Relaxed surfaces of LaZnRh (Pnma)

Miller indices refer to the conventional cell with roughly a = 7.2 Å, b = 4.1 Å, c = 8.2 Å. A slab's termination, or an adsorbate's site, needn't be the most stable one. Unless it was free, the lattice is the bulk crystal's, which may come from another functional.

A (101) slab with La2Zn2 beyond the crystal's formula (La12Rh10Zn12), relaxed in r2SCAN+rVV10:
34
Lattice="4.112 0 0 0 10.9198 0 0 0 30.2392" pbc="T T F"
La 3.084 2.885 7.793
La 1.028 8.408 8.229
Zn 3.084 5.936 8.844
Rh 1.028 4.242 8.979
Zn 3.084 10.863 9.374
Zn 1.028 1.761 9.995
Rh 3.084 8.254 10.041
Zn 1.028 6.466 10.688
La 3.084 3.995 11.264
Rh 3.084 1.193 11.7
La 1.028 10.007 11.658
Rh 1.028 5.113 13.13
La 3.084 7.206 13.124
La 1.028 2.168 13.741
Zn 3.084 10.729 14.099
Rh 1.028 9.015 14.392
Zn 3.084 4.508 14.773
Zn 1.028 6.412 15.466
Rh 3.084 1.904 15.847
Zn 1.028 0.191 16.14
La 3.084 8.752 16.498
La 1.028 3.714 17.115
Rh 3.084 5.807 17.109
Rh 1.028 9.727 18.539
La 3.084 0.913 18.582
La 1.028 6.925 18.975
Zn 3.084 4.454 19.551
Rh 1.028 2.666 20.199
Zn 3.084 9.159 20.244
Zn 1.028 0.056 20.865
Rh 3.084 6.678 21.26
Zn 1.028 4.983 21.395
La 3.084 2.512 22.01
La 1.028 8.035 22.447

A (101) slab with La4Rh2 beyond the crystal's formula (La12Rh10Zn8), relaxed in r2SCAN+rVV10:
30
Lattice="4.112 0 0 0 10.9198 0 0 0 28.8767" pbc="T T F"
La 3.084 4.021 7.933
La 1.028 10.403 8.126
Rh 3.084 1.221 8.557
Rh 1.028 5.013 9.666
La 3.084 7.29 9.756
La 1.028 2.213 10.43
Zn 3.084 10.668 10.725
Rh 1.028 8.997 10.899
Zn 3.084 4.546 11.344
Zn 1.028 6.41 12.03
Rh 3.084 1.837 12.492
Zn 1.028 0.127 12.748
La 3.084 8.684 13.172
La 1.028 3.719 13.715
Rh 3.084 5.883 13.67
La 3.084 0.908 15.162
Rh 1.028 9.665 15.206
La 1.028 6.863 15.704
Zn 3.084 4.501 16.128
Rh 1.028 2.79 16.385
Zn 3.084 9.138 16.846
Zn 1.028 0.082 17.532
Rh 3.084 6.551 17.977
Zn 1.028 4.88 18.151
La 3.084 2.415 18.447
La 1.028 8.258 19.121
Rh 3.084 10.534 19.211
Rh 1.028 3.407 20.32
La 3.084 5.145 20.751
La 1.028 0.607 20.944

A (101) slab with La6Rh2 beyond the crystal's formula (La24Rh20Zn18), relaxed in r2SCAN+rVV10:
62
Lattice="4.112 0 0 0 21.8396 0 0 0 31.0579" pbc="T T F"
Zn 1.028 2.034 8.146
La 3.084 4.297 8.97
La 3.084 14.873 8.982
La 1.028 10.358 9.212
La 1.028 21.034 9.337
Rh 3.084 1.181 9.427
Rh 3.084 12.101 9.632
Rh 1.028 15.879 10.743
Rh 1.028 5.064 10.804
La 3.084 18.072 10.879
La 3.084 7.349 10.966
La 1.028 2.213 11.451
La 1.028 13.1 11.504
Zn 3.084 10.668 11.833
Zn 3.084 21.619 11.772
Rh 1.028 19.899 11.97
Rh 1.028 9.017 12.061
Zn 3.084 15.39 12.439
Zn 3.084 4.536 12.458
Zn 1.028 17.298 13.127
Zn 1.028 6.423 13.179
Rh 3.084 1.865 13.524
Rh 3.084 12.762 13.574
Zn 1.028 0.163 13.799
Zn 1.028 11.062 13.869
La 3.084 19.636 14.22
La 3.084 8.702 14.331
Rh 3.084 16.787 14.739
La 1.028 3.715 14.818
Rh 3.084 5.88 14.802
La 1.028 14.62 14.792
La 3.084 0.913 16.24
Rh 1.028 9.681 16.318
La 3.084 11.848 16.266
Rh 1.028 20.587 16.256
La 1.028 17.765 16.727
La 1.028 6.832 16.838
Zn 3.084 15.405 17.189
Zn 3.084 4.465 17.259
Rh 1.028 2.763 17.534
Rh 1.028 13.706 17.484
Zn 3.084 9.169 17.931
Zn 3.084 20.045 17.879
Zn 1.028 0.092 18.6
Zn 1.028 11.078 18.619
Rh 3.084 17.451 18.997
Rh 3.084 6.569 19.088
Zn 1.028 15.799 19.225
Zn 1.028 4.848 19.286
La 3.084 2.415 19.607
La 3.084 13.368 19.554
La 1.028 19.119 20.092
La 1.028 8.395 20.179
Rh 3.084 10.588 20.315
Rh 3.084 21.403 20.254
Rh 1.028 14.366 21.426
Rh 1.028 3.447 21.631
La 3.084 5.434 21.721
La 3.084 16.109 21.846
La 1.028 0.33 22.088
La 1.028 11.594 22.076
Zn 3.084 2.594 22.912

A (101) slab with La2Zn2 beyond the crystal's formula (La16Rh14Zn16), relaxed in r2SCAN+rVV10:
46
Lattice="8.2241 0 0 0 10.9198 0 0 0 24.9598" pbc="T T F"
La 3.178 2.769 7.873
La 7.122 2.753 7.89
Rh 5.15 0.477 8.067
La 5.145 8.778 8.19
La 1.03 8.484 8.34
Zn 3.102 5.993 8.844
Zn 7.188 5.986 8.846
Rh 1.041 4.252 9.033
Rh 5.139 4.298 9.11
Zn 7.237 10.871 9.45
Zn 3.061 10.881 9.461
Zn 1.039 1.767 10.081
Zn 5.137 1.846 10.231
Rh 3.047 8.232 10.168
Rh 7.234 8.232 10.153
Zn 5.132 6.577 10.697
Zn 1.038 6.511 10.774
La 3.055 4.099 11.271
La 7.224 4.112 11.272
La 5.134 10.011 11.718
Rh 3.049 1.152 11.83
Rh 7.237 1.164 11.796
La 1.038 9.979 11.752
Rh 5.175 5.14 13.13
Rh 0.987 5.128 13.164
La 3.09 7.201 13.242
La 7.187 7.233 13.207
La 1 2.18 13.688
La 5.169 2.194 13.689
Zn 7.186 10.701 14.186
Zn 3.092 10.635 14.262
Zn 3.087 4.446 14.729
Rh 0.99 8.98 14.807
Rh 5.177 8.98 14.791
Zn 7.185 4.525 14.878
Zn 0.987 6.341 15.51
Zn 5.163 6.331 15.499
Rh 3.085 1.994 15.85
Rh 7.183 2.04 15.927
Zn 1.036 0.307 16.114
Zn 5.122 0.299 16.116
La 7.194 8.728 16.62
La 3.079 8.433 16.77
Rh 3.074 5.815 16.893
La 1.102 3.539 17.07
La 5.046 3.523 17.087

A (101) slab with La2Zn4 beyond the crystal's formula (La8Rh6Zn10), relaxed in r2SCAN+rVV10:
24
Lattice="4.112 0 0 0 10.9198 0 0 0 24.9598" pbc="T T F"
La 3.084 2.939 7.791
Zn 1.028 0.528 7.97
La 1.028 8.249 8.309
Zn 3.084 5.939 8.893
Rh 1.028 4.353 9.064
Zn 3.084 10.7 9.271
Zn 1.028 1.91 10.125
Rh 3.084 8.17 10.235
Zn 1.028 6.479 10.886
La 3.084 4.091 11.307
Rh 3.084 1.189 11.615
La 1.028 9.993 11.651
Rh 1.028 5.103 13.345
La 3.084 7.219 13.309
La 1.028 2.201 13.653
Zn 3.084 10.733 14.074
Rh 1.028 9.042 14.724
Zn 3.084 4.382 14.835
Zn 1.028 6.512 15.689
Rh 3.084 1.939 15.895
Zn 1.028 0.353 16.067
La 3.084 8.962 16.651
Zn 3.084 5.764 16.99
La 1.028 3.353 17.169

A (101) slab with La8Rh2 beyond the crystal's formula (La24Rh18Zn16), relaxed in r2SCAN+rVV10:
58
Lattice="8.2241 0 0 0 10.9198 0 0 0 28.8767" pbc="T T F"
La 7.199 3.944 7.872
La 3.092 4.077 7.997
La 5.175 10.239 8.315
La 0.991 10.253 8.302
Rh 7.202 1.117 8.559
Rh 1.042 4.962 9.621
Rh 5.13 4.964 9.614
La 7.201 7.163 9.757
La 3.079 7.253 9.753
La 1.018 2.174 10.445
La 5.156 2.171 10.446
Rh 1.045 9.038 10.835
Rh 5.125 9.043 10.836
Zn 3.082 10.682 10.785
Zn 7.2 10.669 10.804
Zn 7.196 4.464 11.343
Zn 3.087 4.507 11.351
Zn 1.04 6.373 12.009
Zn 5.128 6.373 12.004
Rh 3.084 1.883 12.445
Rh 7.198 1.86 12.469
Zn 1.03 0.112 12.764
Zn 5.139 0.114 12.762
La 3.083 8.664 13.177
La 7.197 8.655 13.151
Rh 7.195 5.899 13.64
La 1.027 3.729 13.723
La 5.141 3.732 13.724
Rh 3.085 5.898 13.672
La 3.083 0.896 15.152
La 7.197 0.899 15.154
Rh 1.03 9.648 15.236
Rh 5.139 9.65 15.205
La 1.027 6.893 15.725
La 5.141 6.883 15.7
Zn 3.085 4.514 16.115
Zn 7.194 4.516 16.113
Rh 5.14 2.745 16.432
Rh 1.026 2.768 16.407
Zn 3.096 9.174 16.873
Zn 7.184 9.175 16.868
Zn 5.137 0.121 17.525
Zn 1.028 0.163 17.534
Rh 3.099 6.505 18.041
Rh 7.179 6.509 18.041
Zn 1.024 4.879 18.073
Zn 5.142 4.866 18.092
La 3.068 2.457 18.431
La 7.206 2.454 18.431
La 5.145 8.295 19.124
La 1.023 8.385 19.119
Rh 3.094 10.584 19.262
Rh 7.182 10.585 19.256
Rh 1.022 3.51 20.317
La 3.049 5.309 20.562
La 7.233 5.294 20.575
La 5.132 0.55 20.88
La 1.025 0.684 21.005

A (101) slab with La4Rh2 beyond the crystal's formula (La22Rh20Zn18), relaxed in r2SCAN+rVV10:
60
Lattice="8.2241 0 0 0 10.9198 0 0 0 28.8767" pbc="T T F"
La 7.173 3.973 7.984
La 1.081 10.365 8.176
La 5.081 10.356 8.182
Rh 3.083 1.199 8.496
Rh 7.188 1.256 8.613
Zn 3.081 3.917 8.554
Rh 5.126 4.995 9.744
La 3.073 7.109 9.677
Rh 1.043 4.993 9.758
La 7.2 7.254 9.809
La 1.055 2.215 10.401
La 5.104 2.208 10.41
Zn 3.078 10.654 10.692
Zn 7.194 10.655 10.747
Rh 1.042 8.992 10.883
Rh 5.116 9.001 10.88
Zn 3.085 4.502 11.447
Zn 7.192 4.539 11.362
Zn 1.028 6.409 12.046
Zn 5.137 6.4 12.035
Rh 3.075 1.828 12.482
Rh 7.203 1.854 12.477
Zn 1.017 0.115 12.711
Zn 5.149 0.135 12.741
La 3.094 8.691 13.131
La 7.185 8.69 13.191
La 1 3.721 13.723
La 5.17 3.706 13.735
Rh 3.094 5.871 13.702
Rh 7.183 5.899 13.702
La 3.054 0.922 15.142
La 7.224 0.907 15.154
Rh 1.041 9.649 15.174
Rh 5.13 9.676 15.174
La 1.039 6.857 15.686
La 5.131 6.857 15.745
Zn 3.075 4.493 16.136
Zn 7.207 4.513 16.166
Rh 1.022 2.774 16.4
Rh 5.149 2.799 16.395
Zn 3.087 9.148 16.842
Zn 7.196 9.139 16.83
Zn 5.139 0.126 17.43
Zn 1.032 0.088 17.515
Rh 3.108 6.546 17.997
Rh 7.182 6.556 17.994
Zn 1.03 4.893 18.13
Zn 5.146 4.893 18.185
La 3.12 2.419 18.466
La 7.169 2.413 18.476
La 1.024 8.293 19.068
Rh 3.098 10.553 19.133
Rh 7.181 10.555 19.119
La 5.151 8.439 19.2
Zn 5.143 0.71 20.323
Rh 1.037 3.372 20.264
Rh 5.141 3.429 20.381
La 3.143 5.191 20.694
La 7.143 5.182 20.701
La 1.051 0.654 20.893
